Relaxed structures: Fm-3m Na2O(111) on Cmcm MgTi2O5(001)

6 cells of Na2O(111) on 4 of MgTi2O5(001), with [10-1] along [100]; the film is strained by −3.3% and −3.4% in the plane and +2.7% along its normal. The learned potential PET-MAD placed the film on the substrate, for up to three pairs of terminations. DFT then relaxed up to 6 Å on each side of the interface, with the rest of the substrate held and the rest of the film rigid, and the same atoms of each slab alone.

The interface (16 Mg, 72 Na, 116 O and 32 Ti atoms), relaxed in r2SCAN+rVV10:
236
Lattice="3.7316 0 0 0 19.4103 0 0 0 51.2" pbc="T T F"
O 1.865 4.427 6.803
O 3.731 9.279 6.803
O 1.865 14.132 6.803
O 3.731 18.984 6.803
O 1.866 1.772 7.282
O 0 6.624 7.282
O 1.866 11.477 7.282
O 0 16.329 7.282
Ti 3.73 1.22 7.452
Ti 1.864 6.073 7.452
Ti 3.73 10.925 7.452
Ti 1.864 15.778 7.452
O 0 3.031 8.543
Ti 1.864 3.481 8.465
O 1.866 7.883 8.543
Ti 3.73 8.333 8.465
O 0 12.736 8.543
Ti 1.864 13.186 8.465
O 1.866 17.588 8.543
Ti 3.73 18.038 8.465
O 3.73 0.427 9.09
O 1.865 5.279 9.09
O 3.73 10.132 9.09
O 1.865 14.984 9.09
Mg 3.731 1.929 10.448
O 1.866 2.743 10.396
Mg 1.865 6.782 10.448
O 0 7.596 10.396
Mg 3.731 11.634 10.448
O 1.866 12.448 10.396
Mg 1.865 16.487 10.448
O 0 17.301 10.396
O 0 0.456 11.772
O 1.866 5.309 11.772
O 0 10.161 11.772
O 1.866 15.014 11.772
Ti 1.866 3.56 12.238
Ti 0 8.412 12.238
Ti 1.866 13.265 12.238
Ti 0 18.117 12.238
O 0 3.044 12.282
O 1.866 7.897 12.282
O 0 12.749 12.282
O 1.866 17.602 12.282
O 1.866 1.808 13.527
O 0 6.661 13.527
O 1.866 11.513 13.527
O 0 16.366 13.527
Ti 0 1.293 13.571
Ti 1.866 6.145 13.571
Ti 0 10.998 13.571
Ti 1.866 15.85 13.571
O 1.866 4.396 14.037
O 0 9.249 14.037
O 1.866 14.102 14.037
O 0 18.954 14.037
O 0 2.116 15.397
Mg 1.866 2.945 15.397
O 1.866 6.968 15.397
Mg 0 7.798 15.397
O 0 11.821 15.397
Mg 1.866 12.65 15.397
O 1.866 16.674 15.397
Mg 0 17.503 15.397
O 1.866 4.396 16.757
O 0 9.249 16.757
O 1.866 14.102 16.757
O 0 18.954 16.757
Ti 0 1.293 17.223
Ti 1.866 6.145 17.223
Ti 0 10.998 17.223
Ti 1.866 15.85 17.223
O 1.866 1.808 17.267
O 0 6.661 17.267
O 1.866 11.513 17.267
O 0 16.366 17.267
O 0 3.044 18.512
O 1.866 7.897 18.512
O 0 12.749 18.512
O 1.866 17.602 18.512
Ti 1.866 3.56 18.556
Ti 0 8.412 18.556
Ti 1.866 13.265 18.556
Ti 0 18.117 18.556
O 0 0.456 19.022
O 1.866 5.309 19.022
O 0 10.161 19.022
O 1.866 15.014 19.022
Mg 3.706 1.916 20.366
O 1.84 2.771 20.392
Mg 1.849 6.752 20.4
O 3.713 7.582 20.391
Mg 0.026 11.621 20.366
O 1.892 12.476 20.392
Mg 1.883 16.457 20.399
O 0.018 17.287 20.391
O 3.661 0.403 21.667
O 0.069 10.108 21.667
O 1.82 5.316 21.787
O 1.91 15.021 21.787
O 3.684 3.092 22.223
Ti 1.819 3.612 22.198
Ti 3.709 8.382 22.238
O 0.047 12.798 22.223
Ti 1.912 13.317 22.198
Ti 0.022 18.087 22.238
O 1.836 7.908 22.303
O 1.895 17.613 22.302
Ti 3.69 1.324 23.385
O 1.798 1.772 23.356
O 3.683 6.62 23.445
Ti 0.043 11.03 23.385
O 1.934 11.477 23.355
O 0.048 16.326 23.445
Ti 1.822 6.227 23.643
Ti 1.91 15.932 23.643
O 3.671 9.282 24.007
O 0.061 18.986 24.007
O 1.791 4.442 24.174
O 1.941 14.147 24.174
O 3.59 2.117 25.095
O 0.141 11.824 25.095
Mg 1.718 2.756 25.233
Na 1.777 9.338 25.191
Mg 2.014 12.461 25.233
Na 1.955 19.044 25.19
O 1.781 7.072 25.364
O 1.949 16.778 25.364
Mg 3.636 7.373 26.132
Mg 0.093 17.079 26.13
Na 1.576 5.092 26.468
Na 2.152 14.798 26.467
Na 3.432 1.474 27.068
Na 0.298 11.177 27.067
O 1.574 2.691 27.352
O 0.434 8.948 27.362
O 2.157 12.394 27.351
O 3.296 18.654 27.361
O 3.419 5.95 27.533
O 0.308 15.656 27.531
Na 3.37 3.837 28.12
Na 0.361 13.541 28.119
Na 1.402 0.162 28.192
Na 2.328 9.863 28.194
Na 1.479 7.065 28.258
Na 2.247 16.772 28.254
Na 1.252 2.605 29.731
Na 2.474 12.31 29.73
Na 3.04 5.84 29.828
Na 0.686 15.546 29.827
Na 0.671 9.013 29.869
Na 3.057 18.717 29.866
O 1.139 0.43 30.583
O 3.037 3.675 30.623
O 2.588 10.136 30.584
O 0.69 13.38 30.622
O 1.05 6.934 30.701
O 2.676 16.639 30.7
Na 2.975 1.542 31.426
Na 0.751 11.248 31.427
Na 1.102 4.754 31.454
Na 2.79 7.993 31.526
Na 2.624 14.458 31.453
Na 0.936 17.698 31.525
Na 0.93 0.443 33.068
Na 2.796 3.678 33.068
Na 0.93 6.913 33.068
Na 2.796 10.148 33.068
Na 0.93 13.383 33.068
Na 2.796 16.618 33.068
O 2.795 1.524 33.894
O 0.93 4.759 33.894
O 2.795 7.994 33.894
O 0.93 11.229 33.894
O 2.795 14.464 33.894
O 0.93 17.699 33.894
Na 0.93 2.602 34.717
Na 2.796 5.837 34.717
Na 0.93 9.072 34.717
Na 2.796 12.307 34.717
Na 0.93 15.542 34.717
Na 2.796 18.777 34.717
Na 2.796 1.521 36.306
Na 0.93 4.756 36.306
Na 2.796 7.991 36.306
Na 0.93 11.226 36.306
Na 2.796 14.461 36.306
Na 0.93 17.697 36.306
O 0.93 2.602 37.132
O 2.795 5.837 37.132
O 0.93 9.072 37.132
O 2.795 12.307 37.132
O 0.93 15.542 37.132
O 2.795 18.777 37.132
Na 0.93 0.445 37.955
Na 2.796 3.68 37.955
Na 0.93 6.915 37.955
Na 2.796 10.15 37.955
Na 0.93 13.385 37.955
Na 2.796 16.62 37.955
Na 0.93 2.6 39.544
Na 2.796 5.835 39.544
Na 0.93 9.07 39.544
Na 2.796 12.305 39.544
Na 0.93 15.54 39.544
Na 2.796 18.775 39.544
O 0.933 0.445 40.36
O 2.799 3.68 40.36
O 0.933 6.915 40.36
O 2.799 10.15 40.36
O 0.933 13.385 40.36
O 2.799 16.62 40.36
Na 2.795 1.523 41.178
Na 0.93 4.758 41.178
Na 2.795 7.993 41.178
Na 0.93 11.228 41.178
Na 2.795 14.463 41.178
Na 0.93 17.698 41.178
Na 0.936 0.447 42.761
Na 2.802 3.682 42.761
Na 0.936 6.917 42.761
Na 2.802 10.152 42.761
Na 0.936 13.387 42.761
Na 2.802 16.622 42.761
O 2.801 1.528 43.592
O 0.935 4.763 43.592
O 2.801 7.998 43.592
O 0.935 11.233 43.592
O 2.801 14.469 43.592
O 0.935 17.703 43.592
Na 0.934 2.604 44.456
Na 2.8 5.839 44.456
Na 0.934 9.074 44.456
Na 2.8 12.309 44.456
Na 0.934 15.544 44.456
Na 2.8 18.779 44.456

The strained slab of Fm-3m Na2O(111) alone (72 Na and 36 O atoms), relaxed in r2SCAN+rVV10:
108
Lattice="3.7316 0 0 0 19.4103 0 0 0 32" pbc="T T F"
Na 2.797 1.529 7.042
Na 0.931 4.764 7.043
Na 2.798 7.998 7.042
Na 0.933 11.233 7.042
Na 2.798 14.469 7.042
Na 0.931 17.703 7.04
O 0.931 2.607 7.901
O 2.797 5.842 7.901
O 0.933 9.077 7.901
O 2.799 12.312 7.9
O 0.932 15.548 7.899
O 2.797 18.782 7.898
Na 0.931 0.45 8.719
Na 2.796 3.686 8.722
Na 0.931 6.921 8.722
Na 2.798 10.156 8.721
Na 0.932 13.392 8.72
Na 2.797 16.627 8.72
Na 0.929 2.607 10.312
Na 2.796 5.843 10.314
Na 0.93 9.078 10.313
Na 2.796 12.314 10.313
Na 0.93 15.548 10.312
Na 2.796 18.784 10.313
O 0.929 0.452 11.141
O 2.795 3.687 11.141
O 0.929 6.922 11.142
O 2.796 10.157 11.141
O 0.93 13.393 11.141
O 2.796 16.627 11.141
Na 2.795 1.531 11.967
Na 0.929 4.766 11.967
Na 2.795 8.002 11.968
Na 0.929 11.236 11.967
Na 2.795 14.472 11.967
Na 0.929 17.706 11.967
Na 0.927 0.453 13.553
Na 2.793 3.688 13.553
Na 0.927 6.923 13.553
Na 2.793 10.158 13.553
Na 0.927 13.393 13.553
Na 2.793 16.628 13.553
O 2.793 1.534 14.378
O 0.927 4.769 14.378
O 2.793 8.004 14.378
O 0.927 11.239 14.378
O 2.793 14.474 14.378
O 0.927 17.709 14.378
Na 0.928 2.612 15.201
Na 2.794 5.847 15.201
Na 0.928 9.082 15.201
Na 2.794 12.317 15.201
Na 0.928 15.552 15.201
Na 2.794 18.787 15.201
Na 2.793 1.531 16.791
Na 0.927 4.766 16.791
Na 2.793 8.001 16.791
Na 0.927 11.236 16.791
Na 2.793 14.472 16.791
Na 0.927 17.706 16.791
O 0.927 2.612 17.616
O 2.793 5.847 17.616
O 0.927 9.082 17.616
O 2.793 12.317 17.616
O 0.927 15.552 17.616
O 2.793 18.787 17.616
Na 0.928 0.455 18.439
Na 2.794 3.69 18.439
Na 0.928 6.925 18.439
Na 2.794 10.16 18.439
Na 0.928 13.395 18.439
Na 2.794 16.63 18.439
Na 0.927 2.61 20.029
Na 2.793 5.845 20.029
Na 0.927 9.08 20.029
Na 2.793 12.315 20.029
Na 0.927 15.55 20.029
Na 2.793 18.785 20.029
O 0.93 0.455 20.845
O 2.796 3.69 20.845
O 0.93 6.925 20.845
O 2.796 10.16 20.845
O 0.93 13.395 20.845
O 2.796 16.63 20.845
Na 2.793 1.533 21.662
Na 0.927 4.768 21.662
Na 2.793 8.003 21.662
Na 0.927 11.238 21.662
Na 2.793 14.473 21.662
Na 0.927 17.708 21.662
Na 0.934 0.457 23.245
Na 2.8 3.692 23.245
Na 0.934 6.927 23.245
Na 2.8 10.162 23.245
Na 0.934 13.397 23.245
Na 2.8 16.632 23.245
O 2.799 1.538 24.077
O 0.933 4.773 24.077
O 2.799 8.008 24.077
O 0.933 11.243 24.077
O 2.799 14.479 24.077
O 0.933 17.713 24.077
Na 0.932 2.614 24.94
Na 2.798 5.849 24.94
Na 0.932 9.084 24.94
Na 2.798 12.319 24.94
Na 0.932 15.554 24.94
Na 2.798 18.789 24.94

The interface (16 Mg, 72 Na, 116 O and 32 Ti atoms), relaxed in r2SCAN+rVV10:
236
Lattice="3.7316 0 0 0 19.4103 0 0 0 51.84" pbc="T T F"
O 1.867 2.626 6.6
O 0.001 7.479 6.6
O 1.867 12.331 6.6
O 0.001 17.184 6.6
Mg 3.731 2.023 6.724
Mg 1.865 6.875 6.724
Mg 3.731 11.728 6.724
Mg 1.865 16.58 6.724
O 3.73 0.435 7.816
O 1.864 5.288 7.816
O 3.73 10.14 7.816
O 1.864 14.993 7.816
Ti 1.865 3.538 8.294
Ti 3.731 8.39 8.294
Ti 1.865 13.243 8.294
Ti 3.731 18.095 8.294
O 3.73 3.073 8.451
O 1.864 7.925 8.451
O 3.73 12.778 8.451
O 1.864 17.631 8.451
O 1.865 1.778 9.627
O 3.731 6.631 9.627
O 1.865 11.483 9.627
O 3.731 16.336 9.627
Ti 0.002 1.262 9.694
Ti 1.868 6.115 9.694
Ti 0.002 10.968 9.694
Ti 1.868 15.82 9.694
O 1.866 4.399 10.138
O 0.001 9.252 10.138
O 1.866 14.105 10.138
O 0.001 18.957 10.138
O 0 2.116 11.498
Mg 1.866 2.945 11.498
O 1.866 6.968 11.498
Mg 0 7.798 11.498
O 0 11.821 11.498
Mg 1.866 12.65 11.498
O 1.866 16.674 11.498
Mg 0 17.503 11.498
O 1.866 4.396 12.858
O 0 9.249 12.858
O 1.866 14.102 12.858
O 0 18.954 12.858
Ti 0 1.293 13.324
Ti 1.866 6.145 13.324
Ti 0 10.998 13.324
Ti 1.866 15.85 13.324
O 1.866 1.808 13.368
O 0 6.661 13.368
O 1.866 11.513 13.368
O 0 16.366 13.368
O 0 3.044 14.613
O 1.866 7.897 14.613
O 0 12.749 14.613
O 1.866 17.602 14.613
Ti 1.866 3.56 14.657
Ti 0 8.412 14.657
Ti 1.866 13.265 14.657
Ti 0 18.117 14.657
O 0 0.456 15.123
O 1.866 5.309 15.123
O 0 10.161 15.123
O 1.866 15.014 15.123
Mg 0 1.907 16.483
O 1.866 2.737 16.483
Mg 1.866 6.76 16.483
O 0 7.589 16.483
Mg 0 11.613 16.483
O 1.866 12.442 16.483
Mg 1.866 16.465 16.483
O 0 17.294 16.483
O 0 0.456 17.843
O 1.866 5.309 17.843
O 0 10.161 17.843
O 1.866 15.014 17.843
Ti 1.866 3.56 18.309
Ti 0 8.412 18.309
Ti 1.866 13.265 18.309
Ti 0 18.117 18.309
O 0 3.044 18.353
O 1.866 7.897 18.353
O 0 12.749 18.353
O 1.866 17.602 18.353
Ti 0 1.293 19.642
O 1.866 1.808 19.598
Ti 1.866 6.145 19.642
O 0 6.661 19.598
Ti 0 10.998 19.642
O 1.866 11.513 19.598
Ti 1.866 15.85 19.642
O 0 16.366 19.598
O 1.866 4.396 20.108
O 0 9.249 20.108
O 1.866 14.102 20.108
O 0 18.954 20.108
Mg 1.865 2.893 21.43
Mg 0 7.76 21.418
Mg 1.866 12.619 21.414
O 3.731 2.101 21.462
O 1.866 6.957 21.478
O 0 11.805 21.491
O 1.865 16.673 21.489
Mg 3.731 17.524 21.474
O 1.866 14.159 22.729
O 1.865 4.41 22.77
O 0.001 9.287 22.769
O 3.73 18.975 22.795
O 0 6.663 23.318
O 1.866 11.523 23.341
Ti 3.73 1.195 23.352
O 1.865 1.805 23.38
Ti 1.866 6.195 23.404
Ti 0 11.074 23.417
Ti 1.864 16.028 23.368
O 3.73 16.357 23.388
Ti 1.866 13.379 24.32
Ti 1.864 3.593 24.394
Ti 0.001 8.463 24.381
O 1.864 17.658 24.445
O 1.867 7.928 24.569
O 0 12.826 24.589
O 3.73 3.146 24.737
Ti 3.73 18.03 24.831
O 3.729 0.452 25.135
O 1.865 5.279 25.063
O 0 10.108 25.081
O 1.865 14.984 25.083
Na 1.863 0.64 26.386
O 3.728 17.522 26.516
Na 3.726 14.943 26.644
Na 3.724 3.237 27.197
Na 1.855 6.26 27.229
Na 3.717 9.558 27.409
Na 1.852 12.426 27.528
Na 1.862 16.777 27.532
O 1.857 1.981 28.126
O 1.855 14.664 28.113
O 3.721 5.183 28.309
O 1.852 8.394 28.268
O 3.718 11.571 28.446
Na 3.723 1.039 28.946
Na 1.856 4.152 29.045
Na 3.718 7.319 29.026
Na 3.72 13.752 29.114
Na 1.852 10.465 29.223
Na 1.852 15.027 30.503
Na 1.854 1.953 30.608
Na 3.719 5.173 30.666
Na 1.852 8.343 30.699
Na 3.718 17.975 30.702
Na 3.717 11.635 30.751
O 3.719 0.816 31.335
O 1.853 4.046 31.507
O 3.718 7.293 31.537
O 3.718 13.849 31.474
O 1.852 10.542 31.571
O 1.852 17.055 31.557
Na 3.719 2.993 32.305
Na 1.853 6.217 32.343
Na 1.852 12.779 32.287
Na 1.852 19.2 32.275
Na 3.718 9.458 32.354
Na 3.718 15.91 32.361
Na 3.718 0.848 33.928
Na 1.852 4.083 33.928
Na 3.718 7.318 33.928
Na 1.852 10.553 33.928
Na 3.718 13.788 33.928
Na 1.852 17.023 33.928
O 3.718 3.002 34.754
O 1.852 6.237 34.754
O 3.718 9.473 34.754
O 1.852 12.707 34.754
O 3.718 15.943 34.754
O 1.852 19.178 34.754
Na 1.853 1.925 35.576
Na 3.718 5.16 35.576
Na 1.853 8.395 35.576
Na 3.718 11.63 35.576
Na 1.853 14.865 35.576
Na 3.718 18.1 35.576
Na 3.718 3.005 37.166
Na 1.852 6.24 37.166
Na 3.718 9.475 37.166
Na 1.852 12.71 37.166
Na 3.718 15.945 37.166
Na 1.852 19.18 37.166
O 1.852 1.924 37.992
O 3.718 5.159 37.992
O 1.852 8.394 37.992
O 3.718 11.629 37.992
O 1.852 14.864 37.992
O 3.718 18.099 37.992
Na 3.718 0.846 38.814
Na 1.853 4.081 38.814
Na 3.718 7.316 38.814
Na 1.853 10.551 38.814
Na 3.718 13.786 38.814
Na 1.853 17.021 38.814
Na 1.852 1.927 40.404
Na 3.718 5.162 40.404
Na 1.852 8.397 40.404
Na 3.718 11.632 40.404
Na 1.852 14.867 40.404
Na 3.718 18.102 40.404
O 3.721 0.847 41.22
O 1.855 4.082 41.22
O 3.721 7.317 41.22
O 1.855 10.552 41.22
O 3.721 13.787 41.22
O 1.855 17.022 41.22
Na 3.718 3.003 42.037
Na 1.852 6.238 42.037
Na 3.718 9.473 42.037
Na 1.852 12.709 42.037
Na 3.718 15.944 42.037
Na 1.852 19.179 42.037
Na 3.724 0.844 43.621
Na 1.858 4.079 43.621
Na 3.724 7.314 43.621
Na 1.858 10.549 43.621
Na 3.724 13.784 43.621
Na 1.858 17.019 43.621
O 3.724 2.998 44.452
O 1.858 6.233 44.452
O 3.724 9.468 44.452
O 1.858 12.703 44.452
O 3.724 15.938 44.452
O 1.858 19.173 44.452
Na 1.856 1.922 45.315
Na 3.722 5.157 45.315
Na 1.856 8.392 45.315
Na 3.722 11.627 45.315
Na 1.856 14.862 45.315
Na 3.722 18.097 45.315
